Relaxed structures: P-1 In4Sn3O12(01-1) on P63/mmc MoTe2(0001)

1 cell of In4Sn3O12(01-1) on 7 of MoTe2(0001), with [100] along [1-100]; the film is strained by −0.6% and −1.9% in the plane and +1.5% along its normal. The learned potential PET-MAD placed the film on the substrate, for up to three pairs of terminations. DFT then relaxed up to 6 Å on each side of the interface, with the rest of the substrate held and the rest of the film rigid, and the same atoms of each slab alone.

The strained slab of P-1 In4Sn3O12(01-1) alone (32 In, 96 O and 24 Sn atoms), relaxed in r2SCAN+rVV10:
152
Lattice="0 6.1415 0 -12.4104 -3.0708 0 0 0 38.4" pbc="T T F"
O -1.778 2.972 7.665
O -10.504 0.113 7.93
O -0.127 6.052 7.858
O -3.308 0.021 8.102
O -7.557 0.213 8.192
O -8.893 3.037 8.159
In -12.398 -1.048 8.466
O -5.263 1.511 8.567
Sn -9.057 -1.069 8.725
Sn -3.213 1.961 8.727
In -5.177 -0.686 8.834
In -10.869 2.083 8.759
Sn -7.169 2.108 8.756
In -1.724 4.931 8.751
O -6.692 4.042 9.197
O -3.714 3.81 9.384
O -10.796 -1.946 9.559
O -1.567 1.421 9.801
O -0.074 3.917 9.762
O -8.73 -0.816 10.705
O -7.196 1.836 10.763
O -10.383 1.923 10.928
O -5.221 -0.647 10.998
O -2.074 5.228 11.105
O -3.74 1.726 11.257
In -7.061 4.263 11.448
In -3.624 3.922 11.554
In -10.419 -2.128 11.651
Sn -1.797 0.984 11.738
Sn -12.322 1.206 11.76
Sn -5.584 1.134 11.896
In -8.901 0.991 11.999
O -12.347 -2.878 12.103
O -1.398 2.931 12.277
O -10.84 -0.225 12.475
O -5.633 3.152 12.517
O -7.152 0.003 12.739
O -8.61 3.331 12.652
O -3.521 4.175 13.678
O -2.05 0.822 13.766
O -5.016 1.019 13.884
O -12.276 1.294 13.945
O -9.326 1.204 14.166
O -10.727 -2.217 14.364
In -1.805 3.154 14.445
Sn -10.82 -0.14 14.615
Sn -5.104 3.03 14.557
Sn -8.867 3.124 14.691
In -0.268 0.106 14.799
In -7.002 0.224 14.829
In -3.586 -0.105 14.956
O -6.98 2.375 15.018
O -8.552 -1.111 15.291
O -5.481 -1.288 15.366
O -0.285 2.187 15.452
O -3.461 2.385 15.665
O -1.879 4.992 15.773
O -10.612 0.175 16.631
O -9.03 2.775 16.738
O -7.012 0.311 17.037
O -12.21 2.975 16.952
O -3.944 0.134 17.109
In -8.906 -0.872 17.447
O -5.512 2.787 17.383
In -5.491 -1.202 17.574
In -12.225 -1.084 17.605
Sn -3.626 2.037 17.714
Sn -7.388 2.133 17.848
Sn -1.673 5.303 17.791
O -1.764 1.238 18.039
In -10.688 2.011 17.961
O -3.168 3.959 18.239
O -0.217 3.868 18.46
O -7.474 4.145 18.519
O -10.439 -1.799 18.637
O -8.973 0.989 18.725
O -5.328 -0.962 19.671
O -3.857 1.827 19.76
O -6.822 2.024 19.878
O -1.673 5.369 19.938
O -11.132 2.208 20.159
O -0.123 1.858 20.358
In -3.612 4.159 20.438
Sn -0.216 3.935 20.609
Sn -6.911 4.035 20.551
Sn -10.674 -2.013 20.684
In -2.074 1.11 20.793
In -8.809 1.228 20.823
In -5.392 0.9 20.949
O -8.787 3.38 21.012
O -10.359 -0.106 21.285
O -7.288 -0.284 21.36
O -2.092 3.191 21.446
O -5.267 3.39 21.659
O -3.685 -0.145 21.767
O -0.008 4.25 22.625
O -10.836 -2.362 22.731
O -1.606 0.909 22.945
O -8.818 1.315 23.03
O -5.751 1.139 23.102
In -10.712 0.133 23.441
O -7.319 3.791 23.376
In -7.298 -0.198 23.568
In -1.621 2.991 23.599
Sn -5.433 3.041 23.707
Sn -3.479 0.165 23.785
Sn -9.194 3.138 23.841
O -3.571 2.242 24.032
In -0.084 6.087 23.954
O -4.974 -1.178 24.233
O -9.281 -0.992 24.512
O -2.024 4.872 24.454
O -12.246 -0.795 24.63
O -10.78 1.994 24.718
O -7.145 0.025 25.657
O -5.68 2.838 25.751
O -3.463 0.249 25.925
O -8.668 3.016 25.884
O -0.484 0.161 26.122
O -1.951 2.897 26.294
In -5.395 -0.965 26.402
Sn -8.716 -1.105 26.503
Sn -1.974 4.958 26.639
Sn -0.089 2.108 26.666
In -3.877 2.149 26.755
In -10.676 2.247 26.847
In -7.232 1.911 26.95
O -10.556 -1.706 27.137
O -12.229 0.942 27.298
O -9.07 0.68 27.402
O -3.91 4.239 27.466
O -7.099 4.336 27.632
O -5.566 0.846 27.692
O -0.317 1.679 28.61
O -1.812 5.317 28.643
O -3.516 1.978 28.853
O -10.579 2.353 29.024
O -7.58 2.125 29.199
In -9.101 0.705 29.573
Sn -7.126 4.065 29.645
In -3.427 4.088 29.647
In -0.16 4.3 29.65
Sn -11.088 -1.94 29.699
Sn -5.267 1.107 29.684
O -9.039 -1.49 29.823
In -1.908 1.067 29.935
O -6.782 -0.171 30.225
O -10.981 0.011 30.31
O -5.402 3.151 30.253
O -3.81 -0.084 30.465
O -1.759 3.182 30.539
O -0.12 0.111 30.74

The interface (32 In, 28 Mo, 96 O, 24 Sn and 56 Te atoms), relaxed in r2SCAN+rVV10:
236
Lattice="0 6.1415 0 -12.4104 -3.0708 0 0 0 64" pbc="T T F"
Te -10.642 -2.047 6.837
Te -8.87 1.024 6.837
Te -5.324 1.024 6.837
Te -1.778 1.024 6.837
Te -7.097 4.094 6.837
Te -3.551 4.094 6.837
Te -0.005 4.094 6.837
Mo -8.872 -1.023 8.626
Mo -5.326 -1.023 8.626
Mo -10.644 2.048 8.626
Mo -7.099 2.048 8.626
Mo -3.553 2.048 8.626
Mo -0.007 2.048 8.626
Mo -1.78 5.119 8.626
Te -10.643 -2.047 10.42
Te -8.87 1.023 10.42
Te -5.325 1.024 10.42
Te -1.779 1.024 10.42
Te -7.098 4.094 10.42
Te -3.552 4.094 10.42
Te -0.006 4.094 10.42
Te -8.865 -1.024 13.898
Te -5.319 -1.024 13.898
Te -10.637 2.047 13.898
Te -7.092 2.047 13.898
Te -3.546 2.047 13.898
Te 0 2.047 13.898
Te -1.773 5.118 13.898
Mo -10.637 -2.047 15.693
Mo -8.865 1.024 15.693
Mo -5.319 1.024 15.693
Mo -1.773 1.024 15.693
Mo -7.092 4.094 15.693
Mo -3.546 4.094 15.693
Mo 0 4.094 15.693
Te -8.865 -1.024 17.489
Te -5.319 -1.024 17.489
Te -10.637 2.047 17.489
Te -7.092 2.047 17.489
Te -3.546 2.047 17.489
Te 0 2.047 17.489
Te -1.773 5.118 17.489
Te -10.637 -2.047 21.018
Te -8.865 1.024 21.018
Te -5.319 1.024 21.018
Te -1.773 1.024 21.018
Te -7.092 4.094 21.018
Te -3.546 4.094 21.018
Te 0 4.094 21.018
Mo -8.865 -1.024 22.813
Mo -5.319 -1.024 22.813
Mo -10.637 2.047 22.813
Mo -7.092 2.047 22.813
Mo -3.546 2.047 22.813
Mo 0 2.047 22.813
Mo -1.773 5.118 22.813
Te -10.637 -2.047 24.608
Te -8.865 1.024 24.608
Te -5.319 1.024 24.608
Te -1.773 1.024 24.608
Te -7.092 4.094 24.608
Te -3.546 4.094 24.608
Te 0 4.094 24.608
Te -8.846 -1.031 28.099
Te -5.309 -1.019 28.139
Te -10.642 2.046 28.109
Te -7.072 2.054 28.122
Te -3.544 2.054 28.134
Te -0.008 2.052 28.108
Te -1.786 5.121 28.131
Mo -10.633 -2.031 29.894
Mo -8.854 1.012 29.89
Mo -5.309 1.028 29.933
Mo -1.768 1.031 29.924
Mo -7.087 4.1 29.928
Mo -3.549 4.092 29.942
Mo -0.009 4.093 29.912
Te -12.395 -1.022 31.692
Te -8.872 -1.017 31.683
Te -5.314 -1.011 31.72
Te -7.106 2.036 31.691
Te -3.537 2.038 31.728
Te -10.624 2.052 31.654
Te -1.77 5.127 31.707
O -12.387 -3.023 34.152
O -10.655 -0.127 34.201
O -1.692 2.967 34.408
O -8.758 3.313 34.437
O -5.548 3.204 34.559
O -7.229 -0.249 34.667
In -10.644 2.126 34.907
In -7.199 1.934 34.986
In -1.49 5.041 35.13
Sn -5.408 -1.05 35.209
In -0.001 1.981 35.25
Sn -9.13 -0.975 35.254
Sn -3.444 2.337 35.284
O -4.886 0.892 35.418
O -3.499 4.437 35.488
O -2.03 0.798 35.926
O -9.127 1.086 35.981
O -10.713 -2.086 36.149
O -12.167 1.183 36.116
O -6.988 2.13 37.092
O -5.605 -1.155 37.224
O -8.521 -1.051 37.279
O -3.503 2.321 37.36
O -0.466 2.178 37.592
O -1.862 4.905 37.798
In -5.35 1.107 37.909
Sn -1.93 0.847 38.031
Sn -8.64 0.964 37.967
Sn -12.406 1.019 38.131
In -10.574 -1.85 38.232
In -3.815 4.203 38.25
In -7.151 3.971 38.392
O -10.505 0.295 38.456
O -12.102 2.943 38.724
O -9.025 2.783 38.786
O -3.809 0.14 38.875
O -7.014 0.349 39.1
O -5.438 2.955 39.21
O -1.756 1.197 40.056
O -0.174 3.797 40.163
O -3.354 3.997 40.377
O -10.566 -1.738 40.461
O -7.499 4.227 40.534
O -9.067 0.738 40.808
In -0.05 0.15 40.872
In -3.369 -0.062 41.03
In -9.046 2.891 40.999
Sn -7.181 -0.012 41.138
Sn -5.227 3.254 41.216
Sn -10.942 0.084 41.272
In -1.832 3.033 41.386
O -5.319 -0.811 41.464
O -6.722 1.91 41.664
O -3.772 1.819 41.885
O -11.029 2.096 41.944
O -0.117 2.011 42.15
O -1.583 5.364 42.062
O -8.882 3.131 43.096
O -7.411 -0.222 43.185
O -10.377 -0.025 43.302
O -5.227 3.32 43.363
O -2.276 3.23 43.584
O -3.678 -0.191 43.782
In -7.167 2.11 43.863
Sn -3.771 1.886 44.033
Sn -10.466 1.986 43.975
Sn -1.818 5.151 44.109
In -5.629 -0.939 44.218
In -12.363 -0.821 44.248
In -8.947 -1.149 44.374
O -12.341 1.331 44.437
O -1.503 0.916 44.71
O -10.842 -2.333 44.784
O -5.646 1.142 44.871
O -8.822 1.341 45.084
O -7.24 3.948 45.191
O -3.563 2.201 46.049
O -1.98 4.802 46.156
O -5.16 -1.14 46.37
O -9.305 -0.91 46.527
O -12.373 -0.734 46.455
O -10.873 1.743 46.801
In -1.857 1.155 46.866
In -10.852 -2.247 46.992
In -5.175 0.942 47.023
Sn -8.987 0.992 47.132
Sn -7.034 4.258 47.209
Sn -0.338 4.16 47.266
In -3.639 4.038 47.379
O -7.125 0.194 47.457
O -8.529 2.915 47.657
O -0.425 0.03 47.937
O -5.578 2.823 47.879
O -3.39 0.227 48.055
O -1.924 3.016 48.143
O -10.689 -2.006 49.09
O -9.218 0.782 49.178
O -12.184 0.979 49.296
O -7.034 4.325 49.357
O -4.083 4.234 49.578
O -5.484 0.813 49.776
In -8.973 3.114 49.856
Sn -5.577 2.89 50.027
Sn -12.272 2.99 49.969
Sn -3.625 0.014 50.102
In -7.435 0.066 50.211
In -1.759 3.255 50.241
In -10.753 -0.145 50.367
O -1.737 5.406 50.43
O -3.31 1.92 50.703
O -0.238 1.742 50.778
O -7.453 2.147 50.864
O -10.629 2.345 51.077
O -9.046 -1.19 51.185
O -5.363 3.179 52.032
O -3.781 -0.334 52.148
O -7.001 -0.141 52.368
O -11.112 0.142 52.519
O -1.77 3.358 52.465
In -3.635 2.165 52.845
O -0.307 5.857 52.779
In -6.992 1.932 52.987
In -0.208 1.851 53.049
Sn -10.815 2.067 53.118
Sn -8.898 -0.845 53.213
In -5.456 -1.115 53.318
Sn -2.157 5.184 53.291
O -8.947 1.241 53.465
O -10.372 -2.158 53.636
O -7.315 3.817 53.851
O -2.284 1.054 53.996
O -5.194 1.157 53.989
O -3.817 4.007 54.132
O -11.053 1.91 55.132
O -0.089 2.076 55.143
O -8.782 -0.81 55.325
O -1.694 5.053 55.287
O -7.292 1.681 55.73
O -5.915 -0.907 55.772
Sn -7.364 3.782 55.92
Sn -5.372 1.044 55.993
Sn -1.673 0.971 56.048
In -10.819 -1.971 56.124
In -9.329 1.103 56.096
In -3.608 4.182 56.228
In -0.152 4.032 56.38
O -3.599 0.217 56.619
O -5.275 2.928 56.694
O -2.057 2.843 56.83
O -9.078 3.158 56.848
O -10.816 -0.01 57.114
O -0.158 0.089 57.076

The strained slab of P-1 In4Sn3O12(01-1) alone (32 In, 96 O and 24 Sn atoms), relaxed in r2SCAN+rVV10:
152
Lattice="0 6.1415 0 -12.4104 -3.0708 0 0 0 36" pbc="T T F"
O -12.393 -3.059 6.514
O -10.627 -0.083 6.545
O -1.713 2.975 6.778
O -8.757 3.31 6.789
O -5.557 3.238 6.934
O -7.208 -0.206 7.024
In -10.648 2.116 7.252
In -7.202 1.972 7.386
In -12.381 -1.099 7.499
In -1.47 5.034 7.533
Sn -9.124 -0.962 7.583
Sn -5.42 -1.036 7.62
O -4.854 0.905 7.736
Sn -3.415 2.348 7.709
O -3.506 4.445 7.897
O -2.018 0.801 8.312
O -9.114 1.109 8.349
O -10.708 -2.066 8.487
O -12.152 1.165 8.496
O -6.969 2.135 9.482
O -5.605 -1.129 9.623
O -8.508 -1.047 9.622
O -3.501 2.321 9.766
O -0.444 2.166 9.991
O -1.852 4.897 10.169
Sn -8.64 0.963 10.33
In -5.348 1.121 10.332
Sn -1.899 0.839 10.414
Sn -12.396 1.004 10.505
In -10.591 -1.847 10.579
In -3.809 4.213 10.636
O -10.492 0.291 10.837
In -7.164 3.981 10.774
O -12.101 2.931 11.098
O -9.03 2.786 11.152
O -3.797 0.142 11.258
O -7.024 0.347 11.481
O -5.441 2.968 11.594
O -1.754 1.198 12.436
O -0.171 3.799 12.543
O -10.564 -1.736 12.841
O -3.351 3.999 12.757
O -7.496 4.229 12.914
O -9.064 0.74 13.188
In -0.047 0.152 13.252
In -3.366 -0.061 13.41
In -9.043 2.892 13.379
Sn -7.178 -0.01 13.519
Sn -5.224 3.256 13.596
Sn -10.939 0.086 13.653
O -5.316 -0.809 13.844
In -1.829 3.035 13.766
O -6.72 1.912 14.044
O -3.769 1.821 14.265
O -11.026 2.098 14.324
O -1.581 5.366 14.442
O -0.115 2.013 14.53
O -8.88 3.132 15.476
O -7.409 -0.221 15.565
O -10.374 -0.023 15.682
O -5.225 3.322 15.743
O -2.274 3.232 15.964
O -3.675 -0.189 16.163
In -7.164 2.112 16.243
Sn -3.768 1.888 16.414
Sn -10.463 1.988 16.356
Sn -1.816 5.153 16.489
In -5.626 -0.937 16.598
In -12.36 -0.819 16.628
In -8.944 -1.147 16.754
O -12.338 1.333 16.817
O -1.5 0.917 17.09
O -10.84 -2.331 17.165
O -5.644 1.144 17.251
O -8.819 1.343 17.464
O -7.237 3.949 17.572
O -3.56 2.203 18.43
O -1.978 4.803 18.536
O -5.158 -1.138 18.75
O -12.37 -0.732 18.835
O -9.303 -0.908 18.907
In -1.854 1.157 19.246
O -10.871 1.744 19.181
In -10.85 -2.245 19.373
In -5.173 0.944 19.404
Sn -8.985 0.994 19.512
Sn -0.336 4.161 19.646
Sn -7.031 4.26 19.59
O -7.123 0.195 19.837
In -3.636 4.04 19.759
O -8.526 2.916 20.038
O -0.423 0.032 20.317
O -5.576 2.825 20.259
O -3.387 0.229 20.435
O -1.921 3.017 20.523
O -10.686 -2.005 21.47
O -9.215 0.784 21.558
O -12.181 0.981 21.676
O -7.031 4.326 21.737
O -4.08 4.236 21.958
O -5.482 0.815 22.156
In -8.97 3.116 22.237
Sn -12.27 2.992 22.349
Sn -5.575 2.892 22.407
Sn -3.622 0.015 22.483
In -7.433 0.067 22.591
In -1.757 3.256 22.622
In -10.751 -0.143 22.748
O -1.735 5.408 22.81
O -3.307 1.922 23.084
O -0.236 1.744 23.158
O -7.451 2.149 23.244
O -10.626 2.347 23.458
O -9.044 -1.188 23.565
O -5.36 3.181 24.412
O -3.779 -0.333 24.528
O -6.998 -0.139 24.748
O -1.767 3.36 24.845
O -11.109 0.144 24.899
In -3.632 2.166 25.225
O -0.304 5.859 25.16
In -6.989 1.933 25.367
In -0.205 1.853 25.43
Sn -10.813 2.069 25.499
Sn -8.895 -0.843 25.594
In -5.454 -1.113 25.698
Sn -2.154 5.186 25.671
O -8.944 1.242 25.846
O -10.369 -2.156 26.016
O -7.312 3.819 26.231
O -2.282 1.055 26.377
O -5.191 1.159 26.369
O -3.814 4.008 26.512
O -11.051 1.911 27.512
O -0.087 2.078 27.523
O -8.779 -0.809 27.705
O -1.692 5.055 27.667
O -7.289 1.683 28.11
O -5.912 -0.905 28.152
Sn -7.361 3.784 28.3
Sn -5.369 1.046 28.374
Sn -1.67 0.973 28.428
In -10.816 -1.97 28.504
In -9.326 1.105 28.476
In -3.605 4.184 28.609
In -0.149 4.034 28.761
O -3.596 0.219 28.999
O -5.272 2.929 29.075
O -2.054 2.845 29.21
O -9.075 3.16 29.228
O -10.814 -0.008 29.494
O -0.156 0.091 29.456
